Relaxed structures: amorphous Ge31Ga11Se50S8

A learned potential made each cell by melting and quenching, and DFT then relaxed it at 0 K.

A cell of the glass, with its volume free (Ga10Ge30S8Se48), relaxed in r2SCAN+rVV10:
96
Lattice="13.6849 0 0 0 13.6849 0 0 0 13.6849" pbc="T T T"
Se 9.459 5.952 0.328
Se 8.046 9.754 0.404
Ga 3.8 10.559 0.729
S 4.976 1.713 0.809
Ge 2.179 7.472 0.811
Ge 2.94 0.361 1.003
Ge 7.287 4.632 0.968
Se 2.967 5.065 0.97
Se 1.349 10.886 0.956
Ge 13.589 8.762 1.136
Se 8.471 2.323 1.743
Ge 6.444 13.637 1.654
Se 12.375 0.958 1.76
Ge 11.191 3.268 1.771
Se 4.012 8.514 1.992
Ge 10.15 13.501 2.045
S 11.392 11.348 2.244
Se 13.264 5.127 2.316
Se 4.391 12.222 2.388
Ge 1.628 3.929 2.728
Se 2.112 1.628 2.98
S 10.366 8.151 2.978
Ge 2.235 10.35 3.362
Se 6.79 7.036 3.58
S 0.139 8.962 3.565
Se 7.665 10.724 3.691
Ga 10.04 10.197 3.76
Se 4.959 4.095 3.959
Se 9.83 4.964 4.004
Ge 12.792 10.952 4.016
Ge 8.165 2.113 4.114
Se 6.172 0.681 4.204
Ge 8.997 7.144 4.347
Se 0.722 12.611 4.277
Ga 12.209 5.095 4.597
Se 9.881 0.381 4.694
Ge 2.797 4.321 4.867
Ga 7.825 12.799 4.979
Se 12.803 2.898 5.32
Ge 6.153 5.553 5.473
Se 2.425 6.558 5.555
S 11.28 10.708 5.609
Se 4.9 8.958 5.669
Ge 7.989 3.909 5.853
Ge 7.111 9.754 5.89
Se 12.317 6.888 6.157
Se 8.775 8.185 6.547
Se 2.57 2.777 6.71
Ga 1.242 12.215 6.662
Se 1.322 9.704 6.811
Se 3.614 12.473 7.008
Ge 0.626 6.085 7.086
Se 7.298 11.824 7.144
Ge 0.395 3.645 7.151
Se 6.185 2.757 7.315
Se 9.682 3.917 7.448
Ge 3.648 10.154 7.358
Se 12.988 13.258 7.602
Ge 4.974 4.935 7.833
Ge 9.661 11.724 8.473
Se 9.318 0.476 9.02
Ga 0.423 8.928 9.034
S 11.85 9.061 8.956
Ge 7.94 3.302 9.095
S 1.197 6.799 9.1
Se 6.921 5.766 9.236
Se 4.551 9.007 9.225
Se 13.135 3.163 9.291
Ge 0.119 0.895 9.367
Se 2.418 0.727 9.624
Se 8.016 11.007 10.383
Se 5.682 0.405 10.642
Se 9.081 7.859 10.718
Se 1.192 10.55 10.664
Ge 7.931 13.394 10.776
Ge 11.369 8.539 11.071
Se 4.017 3.779 11.182
Ge 3.268 9.562 11.177
Se 12.832 13.498 11.323
Ga 5.999 5.225 11.381
Ge 10.39 5.313 11.601
Ge 1.798 13.312 11.737
Se 12.436 6.65 11.986
Se 2.621 7.438 12.083
Ga 5.498 2.113 12.289
Ge 1.829 4.486 12.324
Se 7.487 3.498 12.375
Se 11.578 10.425 12.449
S 4.61 10.873 12.354
Ga 9.287 11.059 12.507
Se 5.918 7.07 12.891
Se 8.998 13.431 12.914
Se 1.484 2.102 13.047
Se 11.18 3.189 12.954
Ge 8.184 7.719 12.95
Ga 12.847 1.526 13.062

A cell of the glass, with its volume free (Ga12Ge31S8Se51), relaxed in r2SCAN+rVV10:
102
Lattice="13.8981 0 0 0 13.8981 0 0 0 13.8981" pbc="T T T"
Ge 2.419 0.747 0.135
Ge 10.717 5.23 0.231
Se 9.731 0.881 0.366
S 0.554 6.426 0.415
Se 9.316 10.841 0.727
Se 10.764 7.509 0.754
Se 0.547 13.559 1.039
Se 8.538 4.64 1.093
Se 12.25 3.633 1.237
Se 13.596 10.062 1.37
Ge 6.31 10.349 1.525
Ga 2.037 9.347 1.57
S 6.426 12.855 1.587
Ge 8.723 12.954 1.57
Ge 5.112 2.583 2.04
Ge 0.397 4.871 2.198
Se 3.434 0.958 2.281
S 3.894 10.545 2.379
Se 4.268 4.666 2.576
Se 7.038 1.926 3.281
Se 2.222 7.605 3.272
S 6.004 7.563 3.614
Se 9.857 13.303 3.605
S 12.826 6.242 3.69
Se 9.491 9.108 3.912
Ga 4.168 8.909 4.027
Se 13.69 0.622 4.377
Se 11.014 3.153 4.454
Ge 5.748 5.011 4.551
Ga 0.27 7.77 4.816
S 6.745 11.071 4.751
Se 13.134 9.945 5.038
Se 1.247 3.889 5.125
Ga 7.729 7.93 5.077
Se 4.087 13.345 5.146
Ge 5.951 1.069 5.209
Se 9.172 5.975 5.301
Ga 8.575 12.284 5.311
Ge 12.577 4.753 5.597
Ge 10.975 9.269 5.716
Ge 11.662 1.081 5.765
Se 4.548 2.796 5.916
Ge 8.945 3.557 5.901
S 4.043 6.211 5.91
Ge 0.889 1.674 6.172
Se 3.595 9.729 6.189
Ge 5.15 11.452 6.256
Se 7.757 0.405 6.554
Ge 2.183 5.284 6.865
Se 9.859 11.095 6.995
Se 1.33 12.361 6.992
Se 0.869 7.212 7.112
Ge 2.819 0.407 7.153
Se 6.984 8.504 7.348
Ge 11.833 12.693 7.402
Se 11.147 7.869 7.644
Se 13.014 2.1 7.655
Ga 5.422 6.717 7.742
Ge 9.039 6.349 7.914
Se 10.094 3.887 8.143
Ga 4.908 3.353 8.263
S 6.59 4.844 8.25
Ge 12.125 5.376 8.459
Se 5.476 11.848 8.615
Se 2.639 4.058 8.832
Se 12.733 10.699 8.962
Ge 7.269 13.702 9.132
Ge 0.775 12.074 9.257
Se 10.517 13.644 9.348
Ge 3.788 13.678 9.535
Se 4.184 7.431 9.71
Se 5.511 1.63 9.856
Se 2.39 10.533 10.035
Ge 6.368 8.732 10.244
Se 10.785 6.603 10.399
Ga 11.016 11.517 10.494
Se 0.688 0.13 10.561
Se 9.347 9.875 10.738
Ge 5.217 5.407 10.988
Ge 12.197 0.675 11.236
Se 13.061 4.039 11.297
Se 7.403 6.725 11.33
Se 9.001 3.128 11.37
Se 13.398 8.502 11.554
Ge 10.839 4.701 11.731
Se 7.572 13.226 11.811
Ge 1.153 10.166 12.013
Ge 2.01 6.669 12.403
Ga 8.177 10.958 12.474
Se 11.751 12.452 12.604
Se 3.683 13.104 12.72
Se 5.961 9.988 12.871
Ge 13.381 2.373 13.1
Se 1.951 2.84 13.07
Se 2.848 8.944 13.202
Se 4.443 6.049 13.333
Ga 0.04 11.783 13.439
Ga 5.87 13.713 13.39
Se 5.923 2.34 13.581
Ge 8.358 2.716 13.628
Ge 6.544 7.429 13.619
Ga 12.942 8.1 13.876

A cell of the glass, with its volume free (Ga10Ge31S8Se49), relaxed in r2SCAN+rVV10:
98
Lattice="13.7885 0 0 0 13.7885 0 0 0 13.7885" pbc="T T T"
Ga 12.115 6.914 0
S 6.93 8.513 0.165
Ge 3.121 1.551 0.274
Ga 5.114 7.177 0.331
Ge 0.054 10.353 0.312
Se 5.003 11.901 0.274
Ga 13.67 3.202 0.384
Se 2.185 3.95 0.361
Ge 8.417 6.048 0.558
Ge 1.433 13.506 1.084
S 5.162 1.807 1.209
Se 6.108 5.167 1.208
Se 9.242 3.528 1.283
Se 3.641 8.591 1.683
Ga 1.325 7.985 1.956
Se 9.549 9.683 1.981
Se 7.998 13.383 2.092
Se 11.405 6.819 2.274
Ge 11.351 0.64 2.432
Ga 5.941 12.147 2.418
Ge 10.924 4.552 2.628
Se 0.147 9.938 2.648
Se 12.778 3.017 2.681
Ge 3.147 4.64 2.714
Ge 10.034 11.96 2.734
Se 0.959 5.925 3.164
Ge 4.581 1.54 3.346
Se 6.407 9.963 3.476
Se 13.309 13.37 3.462
Se 4.229 13.054 3.837
Se 2.508 2.527 3.909
Ge 4.108 8.885 4.204
Se 6.437 2.575 4.447
Se 9.414 4.859 4.491
Se 10.361 1.372 4.64
S 5.133 6.855 4.572
Ge 8.124 0.29 4.668
Se 9.456 11.594 5.206
Se 11.184 8.466 5.444
Ga 0.934 6.401 5.568
Ge 7.288 10.701 5.561
Ge 12.245 13.401 5.658
Ge 10.841 6.17 5.798
Se 12.834 4.938 6.171
Se 1.152 8.658 6.232
Ge 4.956 3.205 6.428
S 2.508 5.03 6.426
Se 13.775 1.6 6.481
Se 0.954 11.939 6.454
Ga 5.747 6.965 6.715
Se 7.661 8.628 6.736
Ge 2.194 0.335 6.842
Se 5.996 12.171 7.018
Se 6.82 4.843 7.233
Ge 7.605 0.449 7.292
Ge 11.356 8.376 7.853
Se 9.997 6.325 8.07
Se 10.738 2.721 8.192
S 4.256 7.693 8.345
Ge 0.068 8.386 8.315
Se 5.617 1.552 8.364
Ge 2.858 5.848 8.434
Ge 12.742 1.545 8.622
Ge 0.435 12.129 8.738
Ge 12.048 4.763 8.759
Ge 7.963 9.665 8.999
Se 10.346 10.159 8.986
Se 8.902 13.297 9.177
S 12.346 13.231 9.31
Se 2.29 13.419 9.433
Ge 6.196 3.764 9.509
Ge 6.741 11.916 9.514
Se 3.651 4.007 9.593
Se 0.906 6.557 9.609
Se 0.493 10.089 9.931
Se 0.294 2.927 9.976
S 7.652 7.758 10.136
Ge 8.455 1.772 10.419
Ga 5.428 7.87 10.461
Se 4.722 10.057 11.078
Ga 1.493 1.244 11.201
Se 10.627 1.599 11.699
S 3.62 1.504 11.888
Se 8.393 5.084 11.929
Se 4.436 6.275 11.98
Se 8.437 11.154 12.147
Se 7.114 1.002 12.35
Se 10.478 7.92 12.371
Ge 6.026 4.133 12.596
Se 12.36 4.73 12.706
Ga 10.136 3.626 12.805
Ge 6.246 10.33 12.893
Se 1.708 11.67 13.09
Se 13.709 0.948 13.18
Se 11.911 11.482 13.258
Ge 9.071 13.702 13.263
Se 0.511 8.002 13.379
Ge 10.116 9.948 13.511

A cell of the glass, with its volume free (Ga12Ge31S8Se51), relaxed in r2SCAN+rVV10:
102
Lattice="14.0962 0 0 0 14.0962 0 0 0 14.0962" pbc="T T T"
Se 12.458 13.849 0.026
Se 0.757 9.124 0.094
Se 10.202 4.207 0.182
Se 4.451 10.392 0.154
S 3.889 2.629 0.414
Ge 8.838 6.063 0.62
Ge 0.761 6.745 0.664
S 2.923 6.16 0.832
S 8.682 13.484 0.769
Ge 9.361 9.756 1.146
Se 0.162 3.151 1.208
Ge 2.49 10.133 1.439
Ge 10.757 13.177 1.468
Se 10.398 7.631 1.569
Se 7.444 2.14 1.94
Se 1.584 12.321 1.909
Se 11.166 10.923 2.116
Se 7.008 5.973 2.295
Se 5.46 12.92 2.301
Se 7.471 9.823 2.61
Ge 1.506 4.27 3.017
Se 14.048 6.512 2.972
Ge 3.313 13.198 3.274
Se 10.843 0.394 3.41
Ge 7.8 3.9 3.373
Se 3.149 8.859 3.358
Se 2.957 1.388 3.663
Ge 6.414 0.813 3.795
Se 9.955 4.75 3.924
Ge 8.759 7.233 3.885
Ge 1.02 8.299 4.264
Se 13.636 10.125 4.331
Ge 8.771 13.651 4.264
Ge 8.501 11.12 4.386
Se 13.918 3.28 4.67
Ga 1.176 1.423 5.25
Se 6.924 3.146 5.44
Se 3.577 5.27 5.351
Se 3.163 11.893 5.38
Se 13.541 13.773 5.508
S 6.603 11.16 5.713
Ga 0.74 11.694 5.677
Se 9.814 9.665 5.85
S 7.185 6.826 5.893
Ga 5.734 5.066 6.226
Ge 10.039 3.971 6.363
Se 11.812 5.837 6.367
Se 0.794 7.543 6.52
Se 9.377 13.801 6.64
Se 4.321 8.697 6.9
Ge 13.885 4.46 7.127
Ge 2.97 6.781 7.056
Se 5.714 0.452 7.309
Ge 7.696 9.353 7.339
Ga 7.277 12.762 7.261
Ga 3.689 13.386 7.283
Ge 8.415 5.657 7.536
Se 2.08 1.176 7.595
Se 12.435 2.319 7.636
Ge 10.419 11.541 7.785
Ge 13.946 0.191 7.973
Se 0.171 11.614 8.038
Se 6.351 4.651 8.579
Ga 11.504 6.72 8.607
Se 12.238 9.035 8.881
Se 9.178 7.333 9.034
Se 8.2 11.349 9.032
Se 2.727 5.733 9.143
Ga 3.876 9.428 9.094
Se 3.996 11.911 9.251
Ga 12.012 3.365 9.783
Se 13.193 5.446 9.751
Ga 1.681 11.549 9.908
Ga 4.947 6.12 9.957
Se 9.716 3.746 10.221
Se 1.702 9.134 10.223
Ge 11.374 12.23 10.393
Ge 13.307 13.871 10.407
Se 5.42 8.407 10.643
Ge 6.518 0.699 10.712
Se 4.114 1.54 10.795
Ge 11.945 8.935 11.159
S 1.144 13.22 11.311
S 9.839 13.642 11.439
Se 12.92 1.887 11.536
Ga 9.939 5.252 12.049
S 1.46 4.201 12.129
Se 5.045 5.194 12.248
Se 6.192 12.622 12.178
Ge 3.118 8.602 12.303
Se 12.374 10.919 12.255
Se 7.235 2.272 12.546
Se 11.738 7.08 12.459
Ge 4.974 2.736 12.582
Ge 2.792 6.01 12.643
Se 8.061 6.65 12.607
Ga 8.475 12.37 12.923
Ge 10.822 1.228 12.951
Se 8.732 9.996 13.003
Ge 1.794 2.171 13.532
Ge 13.611 4.792 13.451
Ge 4.369 12.917 13.942

A cell of the glass, with its volume free (Ga10Ge31S8Se49), relaxed in r2SCAN+rVV10:
98
Lattice="13.7089 0 0 0 13.7089 0 0 0 13.7089" pbc="T T T"
Se 7.816 10.253 0.049
Se 9.604 1.622 0.146
Ge 0.448 7.068 0.287
Se 11.714 7.855 0.544
Se 5.929 6.364 1.028
Se 12.891 0.443 1.122
Se 1.325 9.324 1.052
Se 12.173 4.255 1.538
S 4.105 11.117 1.684
Ge 11.292 2.078 1.783
Ge 9.869 5.842 1.772
Ge 8.391 8.309 1.836
Ge 6.295 11.092 1.811
Ge 3.697 8.796 1.913
Se 3.767 1.208 1.984
Se 7.254 13.207 1.955
Se 8.004 3.717 2.188
Se 2.307 5.167 2.383
Ge 5.872 4.759 2.716
Ge 3.912 3.282 3.093
Se 10.244 9.566 3.095
Ge 10.39 12.599 3.096
Ga 5.518 0.343 3.398
Ga 0.132 4.362 3.368
Se 6.671 9.342 3.435
Ge 0.587 9.291 3.571
Se 1.108 11.97 3.716
Se 10.639 1.39 3.973
S 0.52 2.353 4.239
Ga 8.604 2.748 4.304
Ga 3.194 6.332 4.402
S 13.012 6.104 4.641
Se 2.838 8.698 4.555
Ge 12.497 12.014 4.634
Se 5.599 6.004 4.742
Se 6.349 2.142 4.915
Ge 8.738 9.966 4.935
Se 5.096 12.233 4.974
Ga 2.55 2.889 5.083
Se 8.985 12.498 5.192
Se 9.73 4.586 5.335
Ga 2.785 12.629 5.46
Se 12.308 9.96 5.94
Se 2.405 5.046 6.397
Se 3.175 1.093 6.591
Ge 13.683 5.327 6.585
Se 12.774 13.501 6.626
S 5.87 8.965 6.805
Ge 5.79 0.527 6.917
Se 8.935 7.39 7.081
Ga 10.409 13.154 7.116
Ge 10.485 3.51 7.296
Se 2.199 11.127 7.304
Se 12.84 3.294 7.518
Ge 8.012 9.673 7.478
Ga 13.477 11.297 7.516
Ge 7.271 4.922 7.681
Se 9.35 1.499 7.763
Se 12.975 7.097 8.17
Ge 5.509 7.981 8.733
Se 6.133 2.636 8.813
Ga 10.431 6.875 8.8
S 9.942 11.774 8.867
Se 5.119 12.139 8.902
S 5.556 5.778 8.967
Se 3.263 8.455 9.192
Se 9.636 4.632 9.272
Se 1.774 0.715 9.397
S 1.7 4.827 9.505
Ge 2.734 12.136 9.527
Se 13.415 10.926 9.848
Se 7.364 8.637 10.182
Ge 0.133 6.146 10.296
Ge 11.528 12.188 10.349
Ge 4.562 1.926 10.687
Se 10.746 8.312 10.684
Ge 7.761 2.246 10.8
Se 12.057 0.873 10.885
Ge 5.934 12.447 11.121
Ge 2.764 3.7 11.156
S 7.781 13.631 11.206
Ga 3.181 7.564 11.362
Ge 0.835 0.641 11.55
Se 12.411 4.901 11.649
Se 0.76 8.076 11.622
Ge 6.327 10.057 11.793
Ge 2.72 11.165 11.954
Ge 6.057 5.455 12.329
Ge 10.97 6.671 12.344
Se 10.784 11.603 12.531
Se 4.207 13.09 12.545
Se 6.005 2.902 12.596
Se 3.44 5.501 12.616
Se 1.241 2.641 12.729
Se 4.68 8.71 12.854
Se 0.836 12.422 12.877
Ge 11.271 0.13 13.102
Se 9.155 5.421 13.134

A cell of the glass, with its volume free (Ga12Ge31S8Se51), relaxed in r2SCAN+rVV10:
102
Lattice="14.0949 0 0 0 14.0949 0 0 0 14.0949" pbc="T T T"
Se 0.679 1.361 0.536
Ga 2.188 3.164 0.641
Ga 2.636 9.616 0.609
Ge 3.381 12.605 0.667
Ga 5.525 1.357 0.812
Ge 10.393 13.526 0.75
Se 4.762 10.736 0.85
Se 0.622 4.959 1.372
Se 10.169 1.691 1.47
Ge 10.829 6.084 1.772
Ge 9.538 9.954 1.816
Ge 12.963 11.648 1.797
S 3.886 2.498 2.048
Se 8.369 6.249 2.039
Se 4.433 6.444 2.067
Se 1.084 8.746 2.221
Se 6.57 0.007 2.473
Ga 2.01 6.631 2.517
Se 11.347 8.539 2.592
Ga 1.103 0.658 2.734
Se 10.341 12.081 2.667
S 3.014 13.331 2.84
Se 7.499 9.769 2.972
Ga 4.803 4.233 3.185
Ga 14.065 4.414 3.676
Se 7.018 3.714 3.816
Se 13.547 13.311 3.766
Ge 8.313 7.713 3.938
S 4.176 9.917 3.983
Se 11.782 4.794 4.137
Ge 1.269 11.477 4.067
Ge 6.533 1.454 4.336
Se 1.089 2.415 4.527
Ge 4.613 12.206 4.649
S 1.526 5.926 4.677
Ge 2.955 4.052 4.887
Ge 10.678 7.998 5.029
Se 6.354 7.019 5.33
S 4.448 1.347 5.359
Se 8.089 0.347 5.635
Se 13.962 9.566 5.649
Ge 5.15 9.011 5.699
Se 10.221 10.448 5.713
Se 2.505 12.301 6.25
Se 11.776 2.267 6.541
Ga 11.802 4.708 6.542
Se 6.448 10.815 6.647
Ge 12.32 10.866 7.021
Se 3.307 8.235 7.143
Ga 1.658 10.211 7.119
Se 2.89 4.04 7.243
Ge 8.846 2.071 7.259
Ge 4.55 2.362 7.372
Se 9.748 5.802 7.382
Se 13.752 5.753 7.435
Ge 8.516 9.386 7.395
Se 6.589 3.459 7.804
Se 0.155 0.163 8.069
Ge 12.338 1.554 8.692
Se 8.711 0.045 8.754
Se 11.658 9.049 8.788
Se 6.781 7.211 9.011
Se 4.093 0.758 9.096
Ge 6.209 11.701 9.085
Ge 10.814 6.795 9.219
Ge 4.537 8.014 9.263
Se 1.097 10.549 9.503
Se 8.504 10.716 9.536
Ge 12.885 5.549 9.603
Ge 1.82 1.02 9.712
Ge 10.655 0.336 10.019
Ga 13.915 12.674 9.988
Se 3.676 6.04 10.179
Ge 6.909 2.923 10.339
Ge 13.132 3.232 10.314
Se 1.405 3.254 10.312
S 9.158 3.682 10.342
Ga 13.519 8.967 10.287
Se 4.707 10.07 10.376
Se 11.63 12.33 10.538
Ge 5.992 5.427 10.741
Se 0.363 6.809 10.86
S 9.452 7.363 10.939
Ge 7.407 8.868 10.934
Se 1.395 13.663 11.479
Ge 10.125 2.132 11.654
Se 12.256 2.857 12.474
Se 12.825 9.68 12.495
Ga 10.718 8.416 12.634
Se 3.317 4.187 12.888
Se 6.387 6.541 12.897
Se 2.825 8.017 12.925
Se 4.288 0.111 13.303
Se 8.502 13.351 13.408
S 11.509 6.487 13.463
Ge 13.768 7.403 13.473
Ge 8.761 1.633 13.638
Se 9.049 9.821 13.603
Se 6.86 2.987 13.742
Ge 4.17 6.231 13.706
Se 1.355 11.591 14.039
Se 12.476 13.068 13.953
